Relaxed surfaces of BC3Al3 (P63/mmc)

Miller indices refer to the conventional cell with roughly a = 3.4 Å, c = 15.9 Å. A slab's termination, or an adsorbate's site, needn't be the most stable one. Unless it was free, the lattice is the bulk crystal's, which may come from another functional.

A (10-10) slab (24 Al, 8 B and 24 C atoms), relaxed in r2SCAN with the first 22 atoms held:
56
Lattice="3.4105 0 0 0 15.7808 0 0 0 24.7497" pbc="T T F"
B 0 0 10.898
C 0 1.435 10.898
Al 0 3.945 10.898
C 0 6.455 10.898
B 0 7.89 10.898
C 0 9.326 10.898
Al 0 11.836 10.898
C 0 14.345 10.898
Al 1.705 1.929 11.883
C 1.705 3.945 11.883
Al 1.705 5.961 11.883
Al 0 9.819 12.867
C 0 11.836 12.867
Al 0 13.852 12.867
B 1.705 0 13.852
C 1.705 1.435 13.852
Al 1.705 3.945 13.852
C 1.705 6.455 13.852
B 1.705 7.89 13.852
C 1.705 9.326 13.852
Al 1.705 11.836 13.852
C 1.705 14.345 13.852
C 0 11.836 7.083
Al 0 9.9 7.199
Al 0 13.771 7.199
B 1.705 0.263 7.818
B 1.705 7.627 7.818
C 1.705 9.128 7.848
C 1.705 14.543 7.848
C 1.705 1.671 7.912
C 1.705 6.22 7.912
Al 1.705 11.836 7.982
Al 1.705 3.945 8.1
Al 0 1.942 8.904
Al 0 5.949 8.904
C 0 3.945 8.967
Al 1.705 9.782 9.895
C 1.705 11.836 9.926
Al 1.705 13.89 9.895
C 0 3.945 14.823
Al 0 1.891 14.854
Al 0 5.999 14.854
Al 1.705 9.832 15.845
C 1.705 11.836 15.783
Al 1.705 13.839 15.845
Al 0 11.836 16.65
Al 0 3.945 16.767
C 0 9.561 16.838
C 0 14.11 16.838
C 0 1.238 16.901
C 0 6.652 16.901
B 0 8.154 16.932
B 0 15.517 16.932
Al 1.705 2.01 17.55
Al 1.705 5.88 17.55
C 1.705 3.945 17.667

A (0001) slab (6 Al, 2 B and 6 C atoms), relaxed in r2SCAN with the first 6 atoms held:
14
Lattice="3.4105 0 0 -1.7052 2.9536 0 0 0 27.6846" pbc="T T F"
Al 1.705 0.985 10.818
Al 0 0 12.834
C 1.705 0.985 12.834
Al 1.705 0.985 14.85
C 0 0 15.344
B 0 0 16.779
Al 0 1.969 7.19
C 0 0 7.341
B 0 0 8.834
C 0 0 10.266
C 0 0 18.202
Al 0 1.969 18.798
C 0 1.969 20.82
Al 0 0 20.986

A (10-13) slab (48 Al, 16 B and 48 C atoms), relaxed in r2SCAN with the first 40 atoms held:
112
Lattice="6.821 0 0 1.7052 18.0982 0 0 0 24.2215" pbc="T T F"
C 3.41 12.508 10.206
C 6.821 12.508 10.206
Al 3.41 0.548 10.265
Al 6.821 0.548 10.265
C 1.705 6.686 10.324
C 5.116 6.686 10.324
C 3.41 9.356 10.694
C 6.821 9.356 10.694
B 3.41 13.76 10.909
B 6.821 13.76 10.909
C 1.705 0.066 11.124
C 5.116 0.066 11.124
C 3.41 2.736 11.494
C 6.821 2.736 11.494
Al 1.705 8.874 11.553
Al 5.116 8.874 11.553
C 3.41 15.012 11.612
C 6.821 15.012 11.612
Al 3.41 11.114 11.682
Al 6.821 11.114 11.682
Al 1.705 1.824 12.111
Al 5.116 1.824 12.111
B 3.41 3.988 12.197
B 6.821 3.988 12.197
Al 1.705 6.152 12.283
Al 5.116 6.152 12.283
Al 1.705 14.96 12.712
Al 5.116 14.96 12.712
C 1.705 11.062 12.782
C 5.116 11.062 12.782
Al 3.41 17.2 12.841
Al 6.821 17.2 12.841
C 3.41 5.24 12.899
C 6.821 5.24 12.899
C 1.705 7.91 13.27
C 5.116 7.91 13.27
B 1.705 12.314 13.484
B 5.116 12.314 13.484
C 1.705 16.718 13.699
C 5.116 16.718 13.699
Al 1.7 4.967 7.028
B 3.009 6.659 7.214
B 7.222 6.669 7.223
Al 0.075 0.006 7.418
Al 3.339 0.009 7.416
Al 1.714 9.015 7.478
Al 5.111 9.008 7.464
C 3.43 7.958 7.602
C 6.804 7.969 7.612
Al 1.703 2.393 7.803
Al 5.115 2.295 8.026
C 6.108 14.17 8.038
C 7.519 14.178 8.04
C 5.116 10.744 8.192
C 1.706 10.754 8.193
B 5.465 15.472 8.307
B 8.167 15.477 8.307
C 3.38 1.653 8.576
C 6.848 1.652 8.578
C 5.115 4.141 8.939
Al 1.616 12.572 8.947
Al 5.203 12.563 8.945
C 1.704 4.168 9
C 1.748 16.625 9.006
C 5.078 16.628 9.001
Al 6.821 10.493 9.096
Al 3.411 10.558 9.105
Al 3.407 3.37 9.633
Al 6.823 3.369 9.636
B 5.115 5.43 9.562
B 1.705 5.455 9.598
Al 3.412 7.602 9.714
Al 6.82 7.596 9.721
Al 3.414 16.424 10.128
Al 6.819 16.44 10.159
C 5.165 1.372 14.026
C 1.696 13.595 14.12
Al 3.403 7.509 14.16
Al 1.67 9.667 14.206
Al 5.139 9.691 14.215
C 1.725 1.258 14.289
Al 6.814 7.589 14.278
C 5.091 13.483 14.345
Al 3.532 0.358 14.729
Al 3.459 4.577 14.734
Al 6.878 4.6 14.734
Al 6.765 0.315 14.772
B 5.169 2.582 14.808
B 1.738 2.548 14.953
Al 1.617 15.389 15.083
C 6.779 9.458 15.244
C 3.429 9.443 15.323
C 5.171 3.865 15.445
C 1.758 3.883 15.472
Al 6.899 13.291 15.5
Al 3.308 13.492 15.499
Al 5.109 15.572 15.577
C 3.478 6.388 15.932
C 6.877 6.401 16.009
B 3.125 10.623 16.038
C 4.845 0.113 16.341
C 6.908 15.076 16.32
C 3.215 15.355 16.295
Al 1.764 5.633 16.359
Al 5.182 5.571 16.371
B 7.294 10.263 16.387
C 1.103 11.646 16.352
C 2.495 11.89 16.367
Al 4.001 8.14 16.734
C 7.707 17.874 16.709
Al 6.589 8.285 16.938
Al 1.566 15.965 17.304

A (10-12) slab (24 Al, 8 B and 24 C atoms), relaxed in r2SCAN with the first 22 atoms held:
56
Lattice="3.4105 0 0 0 16.8501 0 0 0 24.3199" pbc="T T F"
Al 0 8.506 9.984
B 1.705 6.354 10.229
B 0 14.779 10.229
Al 0 4.202 10.475
C 1.705 7.699 10.733
C 0 10.394 10.69
C 0 16.124 10.733
Al 0 12.282 11.397
Al 0 1.624 11.612
Al 1.705 10.049 11.612
Al 1.705 16.241 11.828
C 1.705 1.279 12.534
C 0 3.974 12.492
C 1.705 12.399 12.492
Al 1.705 7.471 12.75
B 0 5.319 12.995
B 1.705 13.744 12.995
Al 1.705 3.167 13.241
C 0 6.663 13.499
C 1.705 9.359 13.456
C 1.705 15.088 13.499
Al 1.705 11.247 14.163
C 1.705 2.32 6.714
C 1.705 3.536 6.957
B 1.705 0.9 7.064
C 0 6.166 7.201
Al 1.705 9.707 7.345
B 0 7.506 7.503
Al 1.705 5.435 7.62
C 0 8.927 7.891
C 1.705 11.484 7.958
C 1.705 16.788 8.039
Al 0 11.014 8.803
Al 1.705 13.164 8.757
Al 0 0.313 9.012
Al 1.705 2.817 8.953
C 0 2.287 9.731
C 1.705 4.975 9.743
C 0 13.459 9.707
Al 1.705 0.46 14.32
Al 0 9.138 14.436
Al 0 15.187 14.611
C 0 0.239 15.266
C 1.705 3.08 15.319
C 0 11.249 15.261
Al 0 6.359 15.44
B 0 12.582 15.768
Al 0 2.182 15.897
B 1.705 4.42 15.894
C 0 8.283 16.237
C 0 13.952 16.226
C 1.705 5.782 16.3
Al 1.705 7.687 16.856
Al 1.705 14.671 16.997
Al 0 10.143 17.105
Al 0 0.088 17.357

A (21-33) slab (60 Al, 20 B and 60 C atoms), relaxed in r2SCAN with the first 57 atoms held:
140
Lattice="9.0233 0 0 0.6445 16.1322 0 0 0 25.9822" pbc="T T F"
C 7.734 0.014 10.832
Al 5.156 10.651 10.807
Al 3.223 12.7 10.862
Al 3.867 4.595 11.044
B 1.934 6.56 11.08
Al 9.023 8.524 11.117
Al 0.645 0.419 11.299
C 5.156 13.106 11.328
Al 7.734 2.469 11.353
C 1.934 7.964 11.378
C 9.023 10.496 11.535
B 5.156 14.51 11.626
C 0.645 2.391 11.717
C 7.734 4.924 11.874
Al 1.934 10.419 11.899
C 5.156 15.914 11.924
Al 9.023 12.468 11.954
Al 0.645 4.364 12.136
B 7.734 6.328 12.172
Al 5.801 8.292 12.209
Al 6.445 0.187 12.391
Al 4.512 2.237 12.445
C 1.934 12.874 12.42
C 7.734 7.732 12.47
C 5.801 10.264 12.627
B 1.934 14.278 12.718
C 6.445 2.16 12.809
C 4.512 4.692 12.966
Al 7.734 10.187 12.991
Al 5.801 12.237 13.046
C 1.934 15.682 13.016
Al 6.445 4.132 13.228
B 4.512 6.096 13.264
Al 2.578 8.06 13.301
Al 1.289 2.005 13.537
C 7.734 12.642 13.512
Al 3.867 16.088 13.483
C 4.512 7.5 13.562
C 2.578 10.033 13.719
B 7.734 14.046 13.81
C 3.223 1.928 13.901
C 1.289 4.46 14.058
Al 4.512 9.955 14.083
Al 2.578 12.005 14.138
C 7.734 15.451 14.108
Al 3.223 3.9 14.32
B 1.289 5.864 14.356
Al 8.379 7.829 14.393
Al 7.09 1.773 14.629
C 4.512 12.411 14.604
Al 0.645 15.856 14.575
C 1.289 7.269 14.654
C 8.379 9.801 14.811
B 4.512 13.815 14.902
C 9.023 1.696 14.993
C 7.09 4.229 15.15
Al 1.289 9.724 15.175
B 8.606 15.883 7.314
C 8.368 1.077 7.516
C 8.109 14.51 7.689
Al 8.43 3.202 8.183
C 6.784 14.402 8.17
B 6.03 15.713 8.207
Al 1.161 1.215 8.26
Al 0.868 9.245 8.296
C 0.597 11.161 8.267
C 1.347 3.087 8.5
C 8.386 5.377 8.463
Al 9.445 13.168 8.528
C 5.084 0.877 8.627
B 8.359 6.781 8.731
Al 2.376 11.463 8.848
Al 1.192 4.923 8.942
Al 7.071 0.97 9.144
C 8.379 8.192 9.14
C 2.44 13.411 9.103
Al 6.57 9.028 9.171
Al 5.158 2.948 9.311
B 2.549 14.804 9.336
C 6.448 10.923 9.399
C 7.086 2.884 9.569
C 5.13 5.201 9.64
Al 6.427 12.916 9.614
C 1.929 0.093 9.688
B 5.105 6.617 9.836
Al 8.35 11.104 9.762
Al 7.069 4.838 9.927
Al 3.164 8.765 9.901
Al 3.81 0.666 10.18
C 5.107 8.064 10.176
Al 1.951 2.823 10.326
C 8.355 13.285 10.31
C 3.24 10.731 10.45
B 8.366 14.711 10.548
C 3.824 2.623 10.686
C 1.941 5.156 10.775
C 4.483 15.201 15.23
Al 8.328 11.775 15.25
Al 5.193 7.496 15.397
Al 9.023 3.7 15.455
B 7.101 5.628 15.508
Al 3.88 1.542 15.688
C 1.284 12.078 15.723
Al 6.436 15.647 15.664
C 7.088 7.061 15.78
C 5.209 9.586 15.928
C 5.767 1.452 16.004
B 1.301 13.47 16.04
Al 5.461 11.499 16.081
C 3.884 4.137 16.28
Al 7.137 9.128 16.276
C 1.308 14.869 16.324
Al 5.767 3.389 16.549
Al 1.926 7.131 16.544
B 3.93 5.542 16.624
Al 3.09 15.654 16.582
C 3.906 6.957 16.796
Al 0.608 1.558 16.899
C 7.065 12.166 16.913
C 2.552 1.334 17.089
Al 3.816 8.875 17.076
C 1.959 9.341 17.096
B 7.021 13.607 17.251
Al 2.488 3.249 17.368
C 0.597 3.791 17.425
Al 1.353 11.154 17.501
C 7.038 14.997 17.481
Al 8.96 15.378 17.673
Al 6.428 1.06 17.846
C 0.653 6.627 17.862
Al 7.665 7.003 17.866
B 9.051 5.211 18.03
Al 0.575 8.493 18.244
C 7.714 9.051 18.155
C 8.376 1.002 18.284
Al 7.905 10.932 18.254
C 6.149 2.927 18.486
Al 8.228 2.9 18.532
B 6.595 4.242 18.744
C 7.592 5.273 18.673

A (20-21) slab (42 Al, 14 B and 42 C atoms), relaxed in r2SCAN with the first 35 atoms held:
98
Lattice="3.4105 0 0 1.7052 31.6994 0 0 0 24.4116" pbc="T T F"
Al 3.41 29.32 10.345
Al 1.705 19.365 10.402
C 1.705 21.864 10.636
B 1.705 23.293 10.77
C 1.705 24.722 10.903
Al 1.705 27.221 11.137
Al 3.41 17.266 11.194
Al 1.705 9.318 11.439
C 3.41 19.273 11.382
C 1.705 29.72 11.371
B 1.705 31.149 11.505
C 3.41 0.879 11.639
C 1.705 11.325 11.627
Al 3.41 21.281 11.57
Al 1.705 13.333 11.815
Al 3.41 3.378 11.872
C 3.41 5.876 12.106
B 3.41 7.306 12.24
C 3.41 8.735 12.374
Al 3.41 11.234 12.608
Al 1.705 1.278 12.665
C 3.41 13.733 12.841
C 1.705 3.286 12.853
Al 1.705 25.03 12.91
Al 1.705 5.293 13.041
B 3.41 15.162 12.975
C 3.41 16.591 13.109
C 1.705 27.038 13.098
Al 3.41 19.09 13.343
Al 1.705 29.045 13.286
C 3.41 21.589 13.577
B 3.41 23.018 13.71
C 3.41 24.447 13.844
Al 1.705 16.991 14.135
Al 3.41 26.946 14.078
B 3.41 16.313 6.973
C 3.41 17.725 7.036
C 3.41 14.931 7.329
Al 1.705 25.595 7.311
C 1.705 27.515 7.335
Al 3.41 19.708 7.598
C 3.41 21.884 7.615
Al 1.705 29.421 7.575
B 3.41 23.288 7.687
C 3.41 24.77 7.886
Al 1.705 17.624 8.215
Al 3.41 27.532 8.238
C 3.41 30.039 8.339
C 1.705 19.591 8.518
B 3.41 31.529 8.501
Al 1.705 21.554 8.611
Al 3.411 13.556 8.694
C 1.705 1.204 8.75
Al 3.41 9.697 8.817
C 3.411 11.586 8.762
Al 1.705 3.866 9.116
C 1.705 5.92 9.137
B 1.705 7.348 9.172
C 1.705 8.795 9.384
Al 3.41 1.577 9.635
Al 1.705 11.764 9.671
C 3.41 3.565 9.935
C 1.705 13.956 9.862
Al 3.41 25.262 9.942
B 1.705 15.391 9.964
Al 3.41 5.607 10.105
C 1.705 16.837 10.135
C 3.41 27.295 10.187
C 1.705 19.011 14.327
C 3.41 29.406 14.342
Al 3.41 9.054 14.386
C 3.41 11.057 14.546
Al 1.705 21.015 14.528
B 3.41 30.82 14.522
C 1.705 0.558 14.703
Al 1.705 3.132 14.795
Al 3.41 13.046 14.782
C 1.705 5.815 15.144
B 1.705 7.305 15.313
C 1.705 8.711 15.375
Al 1.705 10.922 15.388
Al 3.41 1.201 15.478
C 3.41 3.093 15.71
Al 3.41 5.024 15.733
C 1.705 13.27 15.785
Al 3.41 24.649 15.81
B 1.705 14.656 15.997
C 3.41 26.712 16.047
C 1.705 16.159 16.136
Al 1.705 18.715 16.255
Al 3.41 28.744 16.342
C 1.705 21.459 16.639
B 1.705 22.916 16.806
C 1.705 24.331 16.806
Al 1.705 26.338 16.807
Al 3.41 16.785 16.887
C 3.41 18.701 17.165
Al 3.41 20.609 17.198

A (10-13) slab (48 Al, 16 B and 48 C atoms), relaxed in r2SCAN with the first 42 atoms held:
112
Lattice="6.821 0 0 1.7052 18.0982 0 0 0 24.2215" pbc="T T F"
Al 3.41 0.548 10.179
Al 6.821 0.548 10.179
C 1.705 6.686 10.238
C 5.116 6.686 10.238
C 3.41 9.356 10.608
C 6.821 9.356 10.608
B 3.41 13.76 10.823
B 6.821 13.76 10.823
C 1.705 0.066 11.038
C 5.116 0.066 11.038
C 3.41 2.736 11.408
C 6.821 2.736 11.408
Al 1.705 8.874 11.467
Al 5.116 8.874 11.467
C 3.41 15.012 11.526
C 6.821 15.012 11.526
Al 3.41 11.114 11.596
Al 6.821 11.114 11.596
Al 1.705 1.824 12.025
Al 5.116 1.824 12.025
B 3.41 3.988 12.111
B 6.821 3.988 12.111
Al 1.705 6.152 12.197
Al 5.116 6.152 12.197
Al 1.705 14.96 12.626
Al 5.116 14.96 12.626
C 1.705 11.062 12.696
C 5.116 11.062 12.696
C 3.41 5.24 12.814
C 6.821 5.24 12.814
Al 3.41 17.2 12.755
Al 6.821 17.2 12.755
C 1.705 7.91 13.184
C 5.116 7.91 13.184
B 1.705 12.314 13.398
B 5.116 12.314 13.398
C 1.705 16.718 13.613
C 5.116 16.718 13.613
C 1.705 1.29 13.983
C 5.116 1.29 13.983
Al 3.41 7.428 14.042
Al 6.821 7.428 14.042
B 6.821 8.125 6.3
Al 1.715 9.134 7.116
Al 5.105 9.134 7.116
Al 1.954 18.029 7.406
Al 4.865 18.03 7.405
C 6.821 7.921 7.662
C 3.41 8.376 7.677
Al 1.705 2.447 7.976
Al 5.116 2.387 7.991
C 2.704 14.136 8.014
C 4.118 14.135 8.014
C 1.682 10.795 8.055
C 5.137 10.795 8.055
B 2.049 15.423 8.253
B 4.77 15.422 8.251
C 3.397 1.646 8.442
C 6.833 1.646 8.443
C 1.706 4.165 8.87
C 5.114 4.151 8.864
Al 3.41 10.31 8.865
Al 1.817 12.527 8.936
Al 5.004 12.528 8.936
C 1.671 16.613 8.908
C 5.149 16.615 8.902
Al 6.82 10.491 8.958
B 1.704 5.471 9.47
B 5.117 5.462 9.466
Al 3.413 7.64 9.527
Al 3.411 3.458 9.586
Al 6.82 3.459 9.585
Al 6.819 7.605 9.606
C 6.821 12.552 10.035
Al 3.413 16.415 10.098
Al 6.818 16.415 10.052
C 3.409 12.472 10.218
C 1.707 13.602 14.003
Al 1.703 9.66 14.123
Al 5.119 9.659 14.169
C 5.115 13.522 14.187
Al 3.412 0.371 14.615
Al 3.412 4.517 14.636
Al 6.82 4.518 14.636
Al 6.819 0.336 14.694
B 1.707 2.505 14.751
B 5.114 2.514 14.755
C 3.444 9.461 15.314
C 6.787 9.459 15.32
Al 3.299 13.547 15.286
Al 6.933 13.547 15.285
Al 5.116 15.583 15.263
C 1.704 3.811 15.351
C 5.117 3.825 15.358
Al 1.706 15.765 15.357
C 3.398 6.33 15.779
C 6.834 6.33 15.78
B 3.066 10.652 15.968
B 7.167 10.652 15.97
Al 1.706 5.529 16.246
Al 5.116 5.589 16.23
C 2.412 11.939 16.208
C 7.819 11.94 16.208
C 3.434 15.279 16.167
C 6.799 15.279 16.166
C 1.706 17.698 16.544
C 3.411 0.055 16.56
Al 3.162 8.045 16.815
Al 7.072 8.044 16.817
Al 3.4 16.941 17.106
Al 6.832 16.94 17.105
B 5.116 17.949 17.922

A (0001) slab (12 Al, 4 B and 12 C atoms), relaxed in r2SCAN with the first 10 atoms held:
28
Lattice="3.4105 0 0 0 5.9071 0 0 0 29.7008" pbc="T T F"
Al 1.705 0.985 12.921
Al 0 3.938 12.921
C 0 0 13.415
C 1.705 2.954 13.415
B 0 0 14.85
B 1.705 2.954 14.85
C 0 0 16.286
C 1.705 2.954 16.286
Al 0 1.969 16.779
Al 1.705 4.923 16.779
B 0 1.787 7.991
C 0 0.287 8.249
C 1.705 2.758 8.39
Al 0 4.145 8.712
Al 1.705 0.808 9.024
Al 1.705 2.949 10.637
C 0 3.97 10.788
C 1.705 0.963 10.967
Al 0 0.002 11.095
Al 1.705 2.952 18.606
C 0 1.99 18.733
C 1.705 4.89 18.913
Al 0 0.004 19.064
Al 0 2.146 20.677
Al 1.705 4.716 20.989
C 0 0.195 21.311
C 1.705 2.666 21.451
B 1.705 1.167 21.709

A (21-32) slab (60 Al, 20 B and 60 C atoms), relaxed in r2SCAN with the first 52 atoms held:
140
Lattice="9.0233 0 0 -2.5781 15.9379 0 0 0 24.9733" pbc="T T F"
C 1.289 3.385 10.644
C -0.645 5.922 10.628
C 2.578 13.891 10.628
Al 6.445 9.306 10.73
B -0.645 7.343 10.829
B 2.578 15.312 10.829
Al 1.289 5.381 10.927
C 5.156 0.796 11.03
C -0.645 8.765 11.03
C 6.445 11.302 11.013
Al 6.445 13.298 11.295
Al 5.156 3.281 11.381
Al -0.645 11.25 11.381
Al 7.09 1.232 11.467
C 7.09 3.229 11.75
C 5.156 5.766 11.733
C -0.645 13.735 11.733
Al 3.223 9.149 11.836
B 5.156 7.187 11.934
B -0.645 15.156 11.934
Al 7.09 5.225 12.032
C 1.934 0.639 12.135
C 5.156 8.608 12.135
C 3.223 11.145 12.118
Al 3.223 13.142 12.401
Al 1.934 3.124 12.487
Al 5.156 11.093 12.487
Al 3.867 1.076 12.573
C 1.934 5.609 12.838
C 5.156 13.578 12.838
C 3.867 3.072 12.855
Al 0 8.993 12.941
B 1.934 7.031 13.039
B 5.156 15 13.039
Al 3.867 5.069 13.138
C 7.734 0.483 13.24
C 1.934 8.452 13.24
C 0 10.989 13.224
Al 0 12.985 13.506
Al 7.734 2.968 13.592
Al 1.934 10.937 13.592
Al 0.645 0.92 13.678
C 7.734 5.453 13.944
C 1.934 13.422 13.944
C 0.645 2.916 13.96
Al 5.801 8.836 14.046
B 7.734 6.874 14.145
B 1.934 14.843 14.145
Al 0.645 4.912 14.243
C 4.512 0.327 14.346
C -1.289 8.296 14.346
C 5.801 10.833 14.329
C 4.926 2.17 7.031
B 5.556 0.874 7.237
Al 3.015 2.213 7.165
Al 0.075 4.091 7.228
C 1.996 3.82 7.345
C 0.023 6.074 7.301
B -0.069 7.536 7.45
Al 1.896 5.717 7.66
C -0.127 8.909 7.803
Al 7.194 9.788 7.756
C -1.883 11.731 7.767
C 3.669 15.771 7.947
Al 5.69 3.806 7.996
Al -1.874 13.628 8.051
Al -0.018 11.998 8.216
C 5.792 6.001 8.321
C 0.018 14.02 8.345
Al 7.474 1.389 8.408
C 7.652 3.413 8.361
B 5.727 7.429 8.457
B 0.082 15.451 8.459
C 2.618 0.937 8.72
Al 7.689 5.708 8.732
C 5.71 8.881 8.743
Al 3.949 9.815 8.759
C 3.856 11.754 8.776
Al 3.833 13.885 8.876
Al 4.504 1.507 9.219
Al 5.749 11.824 9.197
Al 2.598 3.788 9.27
C 2.634 6.014 9.485
Al 0.667 9.428 9.549
C 5.829 14.007 9.483
C 4.5 3.521 9.585
B 2.626 7.447 9.668
Al 4.593 5.511 9.824
B 5.884 15.413 9.762
C 2.599 8.858 9.887
C 0.694 11.456 9.922
C 8.477 0.882 10.027
Al 0.638 13.496 10.216
Al 1.39 1.375 10.293
Al 8.386 3.352 10.259
Al 2.62 11.667 10.279
Al 4.47 2.551 14.695
Al -1.296 10.866 14.714
Al 5.699 12.843 14.681
Al 6.452 0.722 14.757
C -1.387 13.336 14.946
C 6.396 2.761 15.051
C 4.491 5.36 15.086
Al 2.497 8.707 15.149
B -1.373 14.743 15.212
B 4.464 6.77 15.305
Al 6.423 4.789 15.424
C 2.589 10.697 15.388
C 1.26 0.21 15.49
C 4.456 8.204 15.488
Al 4.492 10.43 15.704
Al 1.34 2.394 15.776
Al 2.586 12.71 15.755
Al 3.257 0.333 16.097
C 3.234 2.464 16.198
Al 3.141 4.403 16.215
C 1.38 5.336 16.23
Al -0.599 8.51 16.241
C 4.472 13.281 16.253
B 1.363 6.789 16.516
B 4.43 14.705 16.515
C 7.071 0.198 16.628
C -0.562 10.804 16.612
Al -0.384 12.829 16.565
C 1.298 8.217 16.653
Al 7.108 2.22 16.757
Al -0.06 0.59 16.923
Al 1.4 10.412 16.977
C 0.842 14.385 17.026
C -0.051 2.487 17.206
Al -0.104 4.43 17.217
C 7.217 5.309 17.171
Al 5.194 8.5 17.314
B 7.159 6.682 17.523
C 5.094 10.398 17.628
C 7.067 8.144 17.672
Al 7.014 10.127 17.745
B 1.533 13.344 17.736
Al 4.074 12.005 17.808
C 2.164 12.048 17.943

A (10-13) slab (24 Al, 8 B and 24 C atoms), relaxed in r2SCAN with the first 22 atoms held:
56
Lattice="3.4105 0 0 1.7052 18.0982 0 0 0 24.3394" pbc="T T F"
B 1.705 12.314 10.238
C 1.705 16.718 10.453
C 1.705 1.29 10.823
Al 3.41 7.428 10.882
C 1.705 13.566 10.941
Al 1.705 9.668 11.011
Al 3.41 0.378 11.44
B 1.705 2.542 11.526
Al 3.41 4.706 11.612
Al 3.41 13.514 12.041
C 3.41 9.616 12.111
C 1.705 3.794 12.229
Al 1.705 15.754 12.17
C 3.41 6.464 12.599
B 3.41 10.868 12.814
C 3.41 15.272 13.028
C 1.705 17.942 13.398
Al 1.705 5.982 13.457
C 3.41 12.12 13.516
Al 3.41 8.222 13.586
Al 3.41 17.03 14.015
B 3.41 1.096 14.101
Al 3.41 0.683 7.36
C 3.41 12.627 7.467
C 3.411 9.171 7.638
B 3.41 14.023 7.614
C 1.705 0.094 7.847
C 3.41 2.551 8.151
Al 1.705 8.726 8.197
Al 3.411 10.965 8.428
C 3.41 15.163 8.439
B 3.41 3.789 8.789
Al 1.705 1.835 8.93
Al 1.705 5.975 9.326
Al 3.41 17.005 9.414
C 3.41 5.064 9.549
Al 1.705 14.961 9.476
C 1.705 11.033 9.603
C 1.705 7.788 10.021
Al 1.705 3.221 14.099
Al 1.705 12.082 14.584
C 3.411 2.402 14.744
C 1.705 8.099 14.721
Al 3.41 14.187 14.677
C 1.705 4.952 15.141
B 1.705 9.344 15.428
C 1.705 13.784 15.565
Al 3.41 4.337 15.868
C 1.706 10.659 16.043
C 3.411 16.48 16.063
Al 1.705 6.65 16.228
Al 1.705 15.552 16.299
Al 3.41 1.669 16.704
Al 3.411 11.397 16.685
B 3.41 17.805 16.723
C 1.705 1.012 17.212
